Relaxed structures from a DFT study of interstitial H near the interface of amorphous HfO2 on amorphous In2O3

They can include metastable forms and reference structures, such as a clean host or a free molecule. Learned potentials proposed many of the starting structures, and made any amorphous part.

A periodic cell (HHf40In52O158, charge +1), relaxed in HSE06:
251
Lattice="11 0 0 0 11 0 0 0 26.2338" pbc="T T T"
O 10.893 9.486 0.049
Hf 7.697 8.14 0.2
O 5.866 9.488 0.212
Hf 5.454 5.566 0.323
O 9.507 7.194 0.34
O 10.976 4.532 0.464
In 9.834 0.217 0.609
O 1.093 0.806 0.554
In 1.795 5.645 0.628
O 7.758 0.842 0.721
O 3.797 6.545 0.674
O 2.716 3.648 0.979
O 2.747 9.574 1.185
In 0.778 2.813 1.297
In 5.772 0.365 1.361
O 3.814 1.265 1.589
In 4.491 8.392 1.553
O 6.424 7.222 1.658
H 1.981 8.267 1.725
O 8.572 9.348 1.711
O 9.917 1.945 1.868
In 10.528 8.399 1.948
In 7.966 2.869 2.014
O 5.578 4.619 2.074
O 1.464 7.52 2.128
In 2.137 0.163 2.447
O 6.151 2.001 2.637
In 4.22 3.067 2.688
O 8.311 4.771 2.869
O 1.135 5.046 2.857
O 5.51 10.037 3.051
O 0.168 10.243 3.076
O 1.397 2.022 3.208
In 6.584 5.88 3.422
In 7.385 9.191 3.369
O 4.17 7.555 3.477
In 10.17 5.334 3.551
O 10.077 7.434 3.761
In 10.317 1.469 3.89
In 2.366 6.505 3.856
O 8.285 2.091 4.112
O 3.53 4.492 4.164
O 7.226 7.527 4.457
O 2.629 10.604 4.499
In 6.363 1.041 4.593
O 4.399 2.015 4.643
O 10.503 3.476 4.621
In 1.611 3.651 4.609
In 4.149 9.079 4.92
O 7.804 10.494 4.908
In 0.753 9.636 5.04
O 2.183 8.094 5.338
O 6.452 4.996 5.398
In 8.34 3.584 5.586
O 9.288 5.463 5.64
O 1.345 5.585 5.6
O 10.657 0.505 5.674
In 8.979 7.481 5.65
In 4.806 3.748 5.81
In 3.201 0.905 6.124
O 5.051 10.684 6.125
O 6.714 2.396 6.259
O 1.804 2.538 6.363
O 10.308 8.928 6.427
In 8.955 10.57 6.634
O 4.606 7.933 6.675
In 10.811 4.968 7.02
In 2.643 6.753 7.035
O 4.206 5.225 7.221
In 6.029 6.349 7.154
O 7.594 7.84 7.162
O 4.203 2.373 7.444
O 9.67 3.141 7.394
In 0.342 1.583 7.519
O 1.877 10.919 7.599
In 5.988 1.393 7.901
In 5.707 9.35 7.901
O 7.381 10.769 8.031
O 1.603 5.038 8.16
O 10.085 6.455 8.294
O 10.107 0.113 8.364
In 2.988 3.625 8.57
O 7.296 5.136 8.603
O 1.659 7.712 8.566
In 0.375 9.308 8.588
O 4.699 10.973 8.986
In 8.283 7.177 9.075
O 5.969 7.66 9.104
O 1.523 2.174 9.347
In 8.719 3.502 9.342
In 2.668 0.358 9.598
O 6.623 2.375 9.619
In 0.695 6.077 9.716
O 9.576 8.87 9.681
O 10.475 4.351 9.953
In 8.625 10.801 9.989
O 4.074 4.212 10.178
In 6.062 4.477 10.188
O 1.387 9.979 10.426
O 9.327 1.808 10.607
O 6.696 10.003 10.772
In 5.604 0.79 10.873
In 0.376 2.905 11.091
O 7.952 7.3 11.165
In 5.7 7.995 11.161
O 3.635 1.125 11.319
O 7.852 4.251 11.306
O 3.594 7.432 11.259
O 0.475 7.166 11.441
O 1.679 4.755 11.528
O 5.758 5.897 11.723
In 9.707 8.273 11.806
In 2.016 8.6 11.853
In 3.673 5.421 11.958
O 9.053 10.282 12.055
In 8.296 2.574 12.426
O 6.771 1.154 12.491
O 0.996 1.612 12.722
In 7.695 5.867 12.722
O 10.254 3.686 12.859
In 3.082 2.201 13.028
In 0.249 5.514 12.955
O 4.439 3.704 13.111
O 5.84 8.701 13.164
In 7.229 10.245 13.241
In 10.515 0.003 13.316
O 0.217 9.062 13.284
O 9.523 6.79 13.384
O 3.121 9.089 13.54
O 9.3 1.57 14.004
O 7.205 3.448 14.161
O 1.596 3.971 14.239
O 3.998 6.093 14.16
O 3.673 1.007 14.602
Hf 0.146 2.67 14.595
O 6.758 5.987 14.559
O 0.802 6.459 14.736
Hf 4.526 8.106 14.704
O 8.751 9.29 14.672
Hf 5.42 4.317 14.793
In 2.266 10.431 14.833
O 0.538 0.561 15.116
Hf 10.459 8.036 15.115
O 6.922 0.353 15.152
Hf 2.45 5.517 15.521
Hf 7.963 2.206 15.611
O 9.699 3.632 15.653
O 1.209 8.848 15.729
O 6.185 8.399 15.814
O 3.616 3.87 15.931
O 3.882 9.76 16.072
Hf 4.951 0.623 16.196
O 5.925 2.602 16.264
O 9.249 6.525 16.268
O 3.349 7.206 16.318
Hf 7.171 6.826 16.426
Hf 8.104 10.069 16.481
O 9.17 0.821 16.584
O 0.92 2.458 16.6
O 5.732 5.349 16.687
O 10.048 9.333 16.894
Hf 9.415 4.736 17.291
Hf 0.121 0.778 17.389
O 1.775 5.069 17.38
Hf 2.282 8.531 17.39
O 8.058 3.234 17.468
O 6.271 10.702 17.471
O 3.686 1.168 17.628
Hf 2.6 3.133 17.64
O 7.827 8.361 17.76
O 1.54 10.421 17.881
Hf 6.261 3.986 17.993
O 7.662 5.611 18.247
O 0.683 7.492 18.162
O 4.424 3.441 18.565
O 10.636 4.445 18.792
Hf 9.917 8.6 18.806
O 8.504 10.358 18.817
O 1.529 1.677 18.947
O 10.118 1.531 19.041
Hf 6.591 9.656 19.114
O 3.195 9.035 19.207
Hf 2.946 0.148 19.369
Hf 1.233 5.819 19.376
O 5.857 7.827 19.428
O 2.156 3.889 19.644
O 3.166 6.269 19.609
O 9.072 7.17 19.918
O 4.993 10.714 19.907
Hf 0.269 2.913 20.127
O 6.161 4.45 20.09
Hf 7.164 6.378 20.229
O 10.516 9.855 20.257
Hf 8.981 0.561 20.426
Hf 4.113 3.653 20.529
Hf 4.039 7.67 20.541
O 7.245 1.766 20.615
O 0.528 7.383 20.688
O 3.689 1.684 20.795
O 7.217 10.205 21.055
O 0.307 4.877 21.2
O 1.953 10.715 21.218
O 9.635 2.431 21.341
O 8.45 5.106 21.308
Hf 5.66 0.748 21.528
O 5.487 6.628 21.552
Hf 7.465 3.463 21.836
Hf 0.859 9.066 21.75
Hf 9.927 6.499 21.853
O 1.124 2.436 22.002
O 3.227 4.692 22.004
O 7.829 7.542 22.028
O 5.403 2.827 22.147
O 2.797 8.035 22.089
O 9.363 0.07 22.373
O 10.033 8.474 22.668
O 4.29 10.91 22.73
Hf 2.519 1.039 22.802
Hf 8.068 9.517 22.878
Hf 1.351 4.414 23.021
O 6.483 4.748 23.221
O 0.674 6.412 23.231
Hf 10.282 1.73 23.264
Hf 6.495 6.769 23.398
O 6.815 0.275 23.511
O 8.265 2.736 23.499
Hf 4.464 4.364 23.631
O 6.179 8.798 23.64
O 0.872 0.53 23.814
O 3.046 2.782 23.824
O 1.146 8.967 23.872
O 10.819 3.58 24.036
O 9.254 6.224 23.957
Hf 2.623 7.268 24.05
O 4.589 6.394 24.081
O 2.521 5.185 24.518
Hf 5.049 10.275 24.531
Hf 10.477 7.82 24.726
O 8.598 8.975 24.807
O 3.181 0.408 24.894
O 3.512 8.91 24.916
O 9.409 1.063 24.998
Hf 7.486 1.715 25.073
In 9.441 4.636 25.298
O 4.979 3.902 25.546
O 6.878 6.542 25.459
Hf 1.795 10.085 25.529
O 5.523 1.126 25.564
O 1.267 7.277 25.659
In 3.604 2.23 25.869
O 7.925 3.494 26.158

A periodic cell (HHf40In52O158, charge -1), relaxed in HSE06:
251
Lattice="11 0 0 0 11 0 0 0 26.2338" pbc="T T T"
Hf 7.677 8.159 0.24
O 9.568 7.194 0.294
O 10.95 4.535 0.412
Hf 5.603 5.531 0.381
O 0.919 0.919 0.526
In 1.797 5.566 0.477
O 3.845 6.389 0.479
In 9.745 0.254 0.649
O 7.688 0.933 0.756
O 2.672 3.604 1.005
O 2.09 9.609 1.098
In 5.702 0.214 1.41
In 0.684 2.88 1.432
In 3.56 8.157 1.458
O 3.726 1.179 1.591
O 6.61 7.044 1.588
O 8.683 9.399 1.656
In 10.845 8.363 1.798
H 4.522 9.525 1.844
O 9.837 1.975 1.96
In 7.851 2.852 2.027
O 5.512 4.604 2.143
O 1.683 7.168 2.074
In 2.035 0.168 2.442
O 6.035 1.973 2.583
In 4.174 3.008 2.698
O 0.929 4.735 2.925
O 0.158 10.163 3.112
O 8.153 4.667 3.163
O 1.29 1.929 3.302
In 7.654 9.284 3.396
O 5.802 10.25 3.427
In 6.264 6.086 3.47
O 4.294 7.304 3.517
In 10.076 5.358 3.561
O 10.131 7.456 3.67
In 2.347 6.327 3.862
In 10.198 1.419 3.988
O 8.17 1.996 4.068
O 3.421 4.418 4.177
O 7.266 7.617 4.434
O 2.723 10.523 4.494
In 6.345 0.976 4.606
O 4.364 2.002 4.674
In 1.49 3.555 4.665
O 10.352 3.411 4.82
In 4.29 9.023 4.797
In 0.813 9.57 5.03
O 8.046 10.494 5.001
In 8.135 3.736 5.271
O 2.242 8.013 5.265
O 6.305 5.108 5.404
O 1.275 5.546 5.602
In 8.995 7.535 5.631
O 10.772 0.467 5.728
O 9.223 5.515 5.652
In 4.743 3.744 5.824
In 3.23 0.863 6.141
O 6.686 2.498 6.215
O 5.143 10.771 6.235
O 1.854 2.521 6.42
O 10.405 8.875 6.472
O 4.653 7.995 6.628
In 9.069 10.542 6.733
In 10.73 4.889 6.978
In 2.591 6.735 6.989
O 4.149 5.26 7.234
In 5.998 6.389 7.176
O 7.611 7.881 7.173
O 4.221 2.389 7.487
In 0.375 1.597 7.571
O 9.784 3.088 7.593
O 1.939 10.918 7.659
In 6.034 1.42 7.86
In 5.746 9.393 7.879
O 7.449 10.81 8.101
O 1.536 4.996 8.157
O 10.054 6.387 8.292
O 10.187 0.096 8.444
In 2.978 3.644 8.571
O 7.279 5.178 8.617
O 1.674 7.688 8.561
In 0.447 9.321 8.616
O 4.748 0.002 9.036
In 8.288 7.181 9.065
O 5.955 7.707 9.098
O 1.544 2.186 9.406
In 8.757 3.532 9.388
In 2.717 0.385 9.637
O 6.651 2.395 9.609
In 0.656 6.082 9.678
O 9.614 8.854 9.686
In 8.654 10.809 10.012
O 4.076 4.234 10.175
O 10.429 4.445 10.181
In 6.064 4.476 10.181
O 1.438 9.982 10.449
O 9.359 1.818 10.657
In 5.629 0.833 10.869
O 6.71 10.015 10.85
In 0.39 2.895 11.121
O 7.953 7.315 11.158
In 5.702 8.016 11.157
O 7.83 4.252 11.334
O 3.605 7.441 11.274
O 3.659 1.161 11.363
O 0.504 7.153 11.432
O 1.724 4.701 11.6
O 5.763 5.915 11.712
In 9.725 8.265 11.794
In 2.026 8.595 11.87
In 3.689 5.428 11.96
O 9.073 10.276 12.059
O 6.786 1.18 12.499
In 8.316 2.588 12.453
O 0.988 1.591 12.748
In 7.686 5.888 12.716
O 10.258 3.676 12.922
In 0.241 5.505 12.92
In 3.064 2.253 13.056
O 4.474 3.714 13.12
O 5.843 8.688 13.178
In 7.222 10.25 13.212
O 0.221 9.05 13.281
In 10.513 10.993 13.337
O 9.525 6.79 13.371
O 3.128 9.104 13.55
O 9.296 1.556 14.026
O 7.218 3.458 14.188
O 4 6.1 14.16
O 1.633 3.915 14.26
O 3.664 1.026 14.612
Hf 0.147 2.657 14.616
O 6.76 5.998 14.561
O 0.8 6.435 14.714
Hf 4.526 8.11 14.708
O 8.756 9.288 14.665
Hf 5.43 4.323 14.802
In 2.266 10.445 14.84
O 6.917 0.349 15.146
O 0.529 0.551 15.139
Hf 10.462 8.028 15.112
Hf 2.451 5.511 15.512
Hf 7.959 2.2 15.625
O 9.697 3.619 15.675
O 1.213 8.841 15.713
O 6.178 8.407 15.822
O 3.629 3.88 15.941
O 3.879 9.766 16.076
Hf 4.944 0.634 16.198
O 5.919 2.601 16.268
O 9.245 6.525 16.255
O 3.344 7.205 16.316
Hf 7.169 6.835 16.431
Hf 8.102 10.067 16.475
O 9.163 0.821 16.595
O 0.916 2.453 16.614
O 5.73 5.359 16.691
O 10.049 9.336 16.882
Hf 9.4 4.74 17.292
Hf 0.111 0.782 17.411
O 1.762 5.068 17.36
Hf 2.279 8.535 17.384
O 8.045 3.234 17.48
O 6.269 10.723 17.468
O 3.676 1.177 17.628
Hf 2.593 3.139 17.648
O 7.832 8.372 17.745
O 1.533 10.428 17.872
Hf 6.251 3.992 17.999
O 0.674 7.493 18.122
O 7.657 5.619 18.236
O 4.416 3.445 18.567
O 10.626 4.457 18.777
Hf 9.921 8.615 18.804
O 8.501 10.369 18.808
O 10.099 1.56 19.044
O 1.515 1.685 18.954
Hf 6.581 9.679 19.112
O 3.184 9.062 19.19
Hf 2.938 0.162 19.382
Hf 1.221 5.832 19.358
O 5.845 7.853 19.379
O 2.148 3.906 19.628
O 3.142 6.312 19.566
O 9.054 7.196 19.895
O 4.98 10.721 19.921
Hf 0.255 2.932 20.135
O 6.149 4.458 20.078
Hf 7.147 6.398 20.221
O 10.52 9.893 20.228
Hf 8.953 0.59 20.427
Hf 4.112 3.662 20.537
Hf 4.03 7.694 20.522
O 7.224 1.798 20.613
O 0.508 7.408 20.631
O 3.673 1.702 20.791
O 7.214 10.245 21.03
O 0.294 4.898 21.171
O 1.935 10.747 21.212
O 8.442 5.116 21.266
O 9.606 2.46 21.351
O 5.47 6.639 21.475
Hf 5.651 0.76 21.559
Hf 0.848 9.08 21.717
Hf 7.441 3.497 21.842
Hf 9.908 6.517 21.832
O 1.111 2.471 21.981
O 3.204 4.707 21.98
O 7.801 7.551 21.994
O 5.384 2.845 22.148
O 2.786 8.084 22.056
O 9.338 0.097 22.365
O 10.016 8.496 22.603
O 4.26 10.96 22.741
Hf 2.503 1.083 22.805
Hf 8.038 9.54 22.866
Hf 1.332 4.439 23
O 6.437 4.814 23.165
O 0.693 6.452 23.168
Hf 10.212 1.771 23.291
Hf 6.434 6.846 23.374
O 6.791 0.331 23.501
O 8.21 2.798 23.531
O 6.073 8.87 23.466
Hf 4.438 4.416 23.637
O 0.818 0.594 23.805
O 3.011 2.829 23.814
O 1.132 9.009 23.816
O 9.275 6.212 23.891
O 4.511 6.465 23.922
O 10.783 3.623 24.001
Hf 2.594 7.333 24.038
O 2.491 5.218 24.51
Hf 5.028 10.271 24.57
Hf 10.437 7.842 24.689
O 8.516 8.851 24.699
O 3.128 0.451 24.869
O 9.317 1.092 25.002
O 3.465 8.939 25.03
Hf 7.397 1.754 25.105
In 9.399 4.682 25.29
O 6.855 6.587 25.368
O 4.989 3.918 25.52
Hf 1.619 10.228 25.457
O 5.456 1.141 25.593
O 1.229 7.29 25.628
In 3.582 2.241 25.881
O 10.723 9.54 26.096
O 7.836 3.604 26.192
O 6.178 9.607 26.218

A periodic cell (HHf40In52O158, charge -1), relaxed in HSE06:
251
Lattice="11 0 0 0 11 0 0 0 26.2338" pbc="T T T"
Hf 5.34 5.518 0.207
O 5.843 9.537 0.236
O 9.476 7.158 0.327
Hf 7.714 8.177 0.261
In 9.791 0.176 0.629
O 10.914 4.596 0.592
O 3.782 6.612 0.573
O 0.976 0.581 0.673
O 7.702 0.88 0.746
In 1.709 5.767 0.892
O 2.879 9.745 1.141
In 0.841 2.785 1.154
O 2.799 3.907 1.192
In 5.669 0.444 1.352
In 4.378 8.378 1.507
O 3.74 1.386 1.557
O 8.683 9.417 1.702
O 9.934 1.98 1.819
O 6.501 7.501 1.832
In 7.975 2.865 1.986
O 5.562 4.785 2.028
In 10.67 8.418 1.973
O 1.481 7.462 2.191
In 2.145 0.176 2.481
O 6.099 2.136 2.591
In 4.202 3.192 2.676
O 8.241 4.727 2.998
O 1.068 5.023 3.008
O 1.374 2.054 3.178
O 0.195 10.249 3.159
O 5.606 10.282 3.188
In 7.38 9.168 3.312
In 6.545 5.969 3.424
O 4.18 7.62 3.485
In 10.119 5.359 3.551
O 9.94 7.457 3.729
In 10.338 1.475 3.843
In 2.317 6.587 3.896
O 8.283 2.021 4.047
O 3.528 4.556 4.23
In 6.36 1.009 4.503
O 7.132 7.585 4.548
O 2.664 10.629 4.525
O 4.396 2.035 4.641
In 1.591 3.674 4.605
O 10.452 3.468 4.69
In 4.187 9.106 4.944
O 7.83 10.441 4.924
In 0.786 9.687 5.106
O 6.434 5.014 5.404
O 2.204 8.143 5.409
In 8.328 3.594 5.475
In 8.942 7.534 5.636
O 10.669 0.547 5.682
O 9.255 5.502 5.66
O 1.345 5.626 5.663
In 4.803 3.756 5.805
In 3.219 0.94 6.121
O 6.742 2.378 6.206
O 5.055 10.694 6.196
O 1.821 2.574 6.377
O 10.32 8.939 6.462
In 8.965 10.602 6.62
O 4.617 7.926 6.695
In 10.79 4.983 7.003
In 6.041 6.35 7.127
In 2.647 6.752 7.063
O 7.594 7.855 7.202
O 4.21 5.222 7.267
O 9.685 3.15 7.431
In 0.337 1.611 7.511
O 4.225 2.381 7.456
O 1.879 10.934 7.594
In 6.011 1.379 7.85
In 5.725 9.346 7.907
O 7.402 10.769 8.062
O 1.577 5.022 8.195
O 10.075 6.442 8.327
O 10.116 0.119 8.372
In 2.992 3.633 8.558
O 7.293 5.148 8.616
O 1.657 7.711 8.598
In 0.365 9.306 8.579
O 4.711 10.977 9.005
In 8.275 7.173 9.091
O 5.963 7.67 9.132
In 8.723 3.507 9.338
O 1.524 2.177 9.359
In 2.671 0.359 9.588
O 6.63 2.374 9.587
In 0.676 6.074 9.726
O 9.581 8.866 9.704
O 10.441 4.374 10.041
In 8.633 10.8 9.986
O 4.068 4.181 10.197
In 6.052 4.472 10.174
O 1.388 9.982 10.429
O 9.33 1.804 10.619
In 5.61 0.805 10.847
O 6.7 10.005 10.816
In 0.378 2.894 11.097
O 7.945 7.298 11.184
In 5.691 7.992 11.174
O 3.635 1.108 11.326
O 7.829 4.239 11.313
O 3.587 7.419 11.273
O 0.476 7.157 11.459
O 1.681 4.734 11.559
O 5.749 5.887 11.724
In 9.704 8.265 11.819
In 2.013 8.597 11.848
In 3.67 5.404 11.964
O 9.052 10.279 12.065
In 8.298 2.569 12.428
O 6.756 1.168 12.486
O 0.99 1.599 12.731
In 7.686 5.854 12.723
O 10.246 3.668 12.88
In 3.081 2.178 13.028
In 0.238 5.498 12.959
O 4.432 3.686 13.124
O 5.828 8.693 13.177
In 7.212 10.248 13.221
O 0.211 9.052 13.299
In 10.514 10.993 13.319
O 9.516 6.774 13.39
O 3.107 9.077 13.546
O 9.291 1.554 14.009
O 7.202 3.438 14.168
O 3.993 6.078 14.165
O 1.582 3.951 14.258
O 3.661 0.987 14.607
Hf 0.136 2.651 14.608
O 6.756 5.972 14.562
O 0.796 6.446 14.736
Hf 4.512 8.092 14.712
O 8.745 9.268 14.683
Hf 5.413 4.302 14.8
In 2.256 10.406 14.855
O 6.916 0.336 15.145
O 0.528 0.536 15.123
Hf 10.456 8.025 15.129
Hf 2.439 5.498 15.524
Hf 7.953 2.192 15.614
O 9.688 3.618 15.659
O 6.165 8.377 15.82
O 1.209 8.82 15.751
O 3.608 3.854 15.929
O 3.881 9.742 16.076
Hf 4.942 0.607 16.203
O 5.916 2.586 16.259
O 9.248 6.517 16.266
O 3.34 7.188 16.324
Hf 7.166 6.814 16.43
Hf 8.1 10.057 16.486
O 9.16 0.812 16.587
O 0.904 2.427 16.606
O 5.723 5.339 16.687
O 10.05 9.34 16.91
Hf 9.401 4.727 17.294
Hf 0.11 0.743 17.404
O 1.752 5.046 17.368
Hf 2.277 8.492 17.425
O 8.046 3.22 17.47
O 6.267 10.689 17.469
O 3.671 1.148 17.623
Hf 2.583 3.109 17.639
O 7.817 8.35 17.748
O 1.539 10.388 17.888
Hf 6.256 3.982 17.999
O 7.658 5.604 18.242
O 0.663 7.47 18.166
O 4.417 3.423 18.543
O 10.62 4.425 18.781
Hf 9.914 8.593 18.831
O 8.492 10.339 18.819
O 1.515 1.647 18.946
O 10.107 1.506 19.043
Hf 6.578 9.637 19.12
O 3.199 9.015 19.226
Hf 2.94 0.119 19.387
Hf 1.216 5.799 19.387
O 5.845 7.809 19.434
O 2.145 3.865 19.618
O 3.138 6.295 19.557
O 9.046 7.175 19.919
O 4.991 10.699 19.901
Hf 0.254 2.891 20.129
O 6.146 4.449 20.074
Hf 7.146 6.373 20.264
O 10.503 9.844 20.273
Hf 8.962 0.544 20.435
Hf 4.109 3.599 20.51
O 7.229 1.739 20.583
Hf 4.032 7.63 20.573
O 0.506 7.373 20.693
O 3.669 1.645 20.784
O 7.205 10.182 21.051
O 0.309 4.864 21.168
O 1.941 10.672 21.212
O 9.595 2.435 21.33
O 8.455 5.091 21.292
Hf 5.652 0.72 21.547
O 5.495 6.629 21.591
Hf 7.482 3.433 21.815
Hf 0.862 9.033 21.789
O 3.242 4.716 21.908
Hf 9.902 6.494 21.878
O 1.081 2.415 21.986
O 7.825 7.532 22.03
O 5.419 2.814 22.094
O 2.783 7.974 22.113
O 9.327 0.075 22.378
O 10.022 8.477 22.683
O 4.271 10.868 22.716
Hf 2.492 1 22.813
Hf 8.041 9.518 22.901
Hf 1.333 4.389 22.994
O 6.505 4.734 23.202
O 0.596 6.369 23.237
Hf 10.237 1.733 23.291
O 6.781 0.257 23.492
O 8.214 2.677 23.476
Hf 4.464 4.354 23.545
Hf 6.57 6.742 23.473
O 3.1 2.76 23.642
O 6.169 8.772 23.652
O 0.815 0.528 23.8
O 1.165 8.93 23.89
O 10.748 3.627 24
O 9.131 6.242 23.953
O 4.653 6.35 24.145
Hf 2.632 7.235 24.113
O 2.568 5.15 24.388
Hf 5.024 10.269 24.553
Hf 10.466 7.825 24.746
O 8.566 8.981 24.816
O 3.129 0.399 24.853
O 3.525 8.876 24.943
O 9.362 1.052 25.017
Hf 7.436 1.733 25.098
In 9.457 4.715 25.37
O 5.475 1.132 25.531
O 4.923 3.837 25.473
H 1.57 2.608 25.648
O 6.843 6.56 25.57
O 1.24 7.183 25.643
Hf 1.797 10.072 25.603
In 3.417 2.317 25.841
O 7.908 3.523 26.134
O 10.865 9.4 26.221

A periodic cell (HHf40In52O158, net moment 1 μB), relaxed in HSE06:
251
Lattice="11 0 0 0 11 0 0 0 26.2338" pbc="T T T"
O 5.986 9.505 0.101
Hf 7.647 8.149 0.211
O 9.547 7.181 0.268
O 10.96 4.526 0.41
Hf 5.725 5.434 0.397
In 1.819 5.537 0.434
O 0.983 0.891 0.543
O 3.945 6.275 0.545
In 9.795 0.226 0.647
O 7.725 0.934 0.726
O 2.677 3.606 0.981
O 2.661 9.851 1.016
In 5.757 0.274 1.322
In 3.523 8.094 1.294
In 0.705 2.876 1.405
O 3.808 1.256 1.608
O 6.683 6.981 1.615
O 8.684 9.393 1.605
In 10.755 8.281 1.801
O 9.852 1.95 1.963
O 1.646 7.234 1.99
In 7.879 2.846 2.062
O 5.703 4.466 2.163
In 2.063 0.203 2.453
O 6.133 1.82 2.705
In 4.242 3.017 2.72
O 8.355 4.713 2.922
O 1.024 4.814 2.915
H 5.334 9.069 2.889
O 5.792 9.927 3.034
O 0.235 10.089 2.989
O 1.319 1.982 3.283
O 4.155 7.768 3.301
In 7.798 9.177 3.401
In 6.69 5.88 3.454
In 10.163 5.349 3.624
O 10.053 7.485 3.691
In 2.35 6.417 3.803
In 10.24 1.562 3.999
O 3.52 4.53 4.142
O 8.22 2.148 4.197
O 7.251 7.578 4.476
O 2.613 10.595 4.517
In 1.61 3.617 4.649
In 6.361 1.023 4.683
O 4.357 2.04 4.68
O 10.483 3.485 4.85
O 7.887 10.533 4.926
In 4.061 9.04 4.984
In 0.717 9.583 4.976
O 2.161 8.028 5.279
O 6.428 5.029 5.437
O 9.242 5.497 5.644
O 1.32 5.578 5.589
O 10.678 0.472 5.675
In 8.273 3.621 5.671
In 8.97 7.491 5.741
In 4.787 3.755 5.839
O 5.056 10.665 6.096
In 3.183 0.892 6.153
O 6.652 2.423 6.322
O 1.808 2.541 6.415
O 10.325 8.923 6.448
O 4.556 7.919 6.704
In 8.972 10.571 6.683
In 10.785 4.909 6.979
In 2.589 6.723 7.023
O 4.159 5.212 7.241
In 5.981 6.351 7.21
O 7.541 7.883 7.201
In 0.33 1.589 7.543
O 4.177 2.355 7.487
O 9.616 3.13 7.464
O 1.874 10.924 7.647
In 5.706 9.354 7.908
In 5.97 1.413 7.975
O 7.374 10.791 8.066
O 1.546 5.018 8.161
O 10.026 6.426 8.242
O 10.107 0.124 8.4
In 2.958 3.628 8.584
O 7.262 5.146 8.628
O 1.627 7.703 8.557
In 0.39 9.336 8.598
O 4.688 10.964 9.021
In 8.258 7.179 9.091
O 5.928 7.664 9.127
O 1.491 2.187 9.378
In 8.703 3.525 9.384
In 2.658 0.38 9.634
O 6.593 2.385 9.692
In 0.628 6.104 9.677
O 9.571 8.867 9.681
O 10.43 4.407 10.042
In 8.607 10.809 10.006
O 4.046 4.242 10.183
In 6.035 4.48 10.22
O 1.374 9.989 10.45
O 9.318 1.823 10.637
O 6.674 10.01 10.824
In 5.572 0.798 10.925
In 0.359 2.917 11.108
O 7.933 7.315 11.176
In 5.673 8.009 11.177
O 7.829 4.266 11.337
O 3.573 7.442 11.273
O 3.605 1.159 11.358
O 0.463 7.161 11.432
O 1.675 4.729 11.57
O 5.739 5.913 11.743
In 9.698 8.28 11.801
In 1.996 8.602 11.863
In 3.651 5.433 11.962
O 9.042 10.287 12.061
In 8.278 2.582 12.442
O 6.758 1.161 12.527
O 0.964 1.609 12.734
In 7.679 5.886 12.733
O 10.236 3.692 12.889
In 0.224 5.52 12.934
In 3.037 2.26 13.06
O 4.446 3.719 13.115
O 5.822 8.7 13.186
In 7.216 10.242 13.243
In 10.512 0.018 13.299
O 0.195 9.066 13.282
O 9.509 6.804 13.386
O 3.105 9.105 13.543
O 9.28 1.57 14.014
O 7.196 3.473 14.174
O 1.611 3.93 14.244
O 3.982 6.103 14.162
O 3.65 1.03 14.607
Hf 0.124 2.669 14.605
O 6.745 6.01 14.569
O 0.785 6.448 14.722
Hf 4.503 8.116 14.71
O 8.723 9.282 14.681
Hf 5.407 4.336 14.795
In 2.248 10.451 14.829
O 0.512 0.562 15.122
Hf 10.443 8.041 15.109
O 6.904 0.362 15.157
Hf 2.433 5.519 15.512
Hf 7.942 2.217 15.613
O 9.681 3.642 15.656
O 1.196 8.852 15.71
O 6.148 8.411 15.836
O 3.608 3.884 15.935
O 3.858 9.773 16.071
Hf 4.932 0.637 16.19
O 5.904 2.612 16.262
O 9.236 6.542 16.263
O 3.325 7.208 16.316
Hf 7.152 6.847 16.429
Hf 8.092 10.089 16.481
O 9.149 0.843 16.588
O 0.898 2.46 16.604
O 5.711 5.368 16.691
O 10.048 9.377 16.887
Hf 9.393 4.751 17.283
Hf 0.095 0.781 17.392
O 1.741 5.071 17.36
Hf 2.263 8.543 17.375
O 8.036 3.248 17.467
O 6.252 10.723 17.47
O 3.668 1.183 17.623
Hf 2.578 3.143 17.639
O 7.836 8.384 17.747
O 1.523 10.435 17.872
Hf 6.238 3.995 17.987
O 0.658 7.501 18.122
O 7.645 5.626 18.232
O 4.404 3.447 18.562
O 10.612 4.459 18.778
Hf 9.905 8.619 18.789
O 8.487 10.384 18.81
O 1.509 1.691 18.946
O 10.095 1.555 19.04
Hf 6.576 9.684 19.111
O 3.186 9.07 19.175
Hf 1.208 5.834 19.349
Hf 2.931 0.17 19.362
O 5.845 7.853 19.366
O 3.134 6.309 19.547
O 2.138 3.909 19.628
O 9.051 7.194 19.894
O 4.98 10.736 19.91
Hf 0.246 2.932 20.12
O 6.146 4.454 20.075
Hf 7.149 6.397 20.201
O 10.502 9.889 20.228
Hf 8.958 0.588 20.428
Hf 4.105 3.665 20.528
Hf 4.025 7.694 20.486
O 7.228 1.794 20.611
O 0.499 7.406 20.634
O 3.664 1.704 20.799
O 7.209 10.24 21.046
O 0.286 4.895 21.175
O 1.925 10.753 21.201
O 9.608 2.459 21.346
O 8.434 5.121 21.271
Hf 5.654 0.76 21.541
O 5.47 6.644 21.46
Hf 0.837 9.089 21.699
Hf 7.441 3.495 21.83
Hf 9.906 6.516 21.827
O 1.099 2.461 21.985
O 3.203 4.712 21.975
O 7.803 7.557 22
O 2.777 8.093 22.016
O 5.384 2.841 22.145
O 9.353 0.097 22.374
O 10.015 8.494 22.617
O 4.275 10.922 22.716
Hf 2.522 1.08 22.776
Hf 8.059 9.534 22.872
Hf 1.329 4.426 22.989
O 6.44 4.799 23.176
O 0.698 6.452 23.164
Hf 10.242 1.774 23.279
Hf 6.416 6.828 23.341
O 6.804 0.32 23.517
O 8.233 2.793 23.515
O 6.124 8.855 23.535
Hf 4.434 4.407 23.632
O 0.855 0.592 23.822
O 3.008 2.828 23.801
O 1.135 9.018 23.803
O 9.29 6.228 23.903
O 4.497 6.462 23.886
O 10.784 3.629 24.004
Hf 2.588 7.316 23.967
O 2.495 5.209 24.502
Hf 5.034 10.272 24.546
Hf 10.461 7.843 24.687
O 3.174 0.463 24.827
O 8.572 8.941 24.756
O 9.366 1.115 25.019
O 3.469 8.909 24.963
Hf 7.436 1.763 25.078
In 9.399 4.694 25.303
O 6.85 6.582 25.357
Hf 1.686 10.233 25.426
O 5 3.893 25.513
O 5.489 1.133 25.569
O 1.278 7.291 25.609
In 3.587 2.243 25.873
O 7.797 3.635 26.186
O 10.869 9.511 26.186
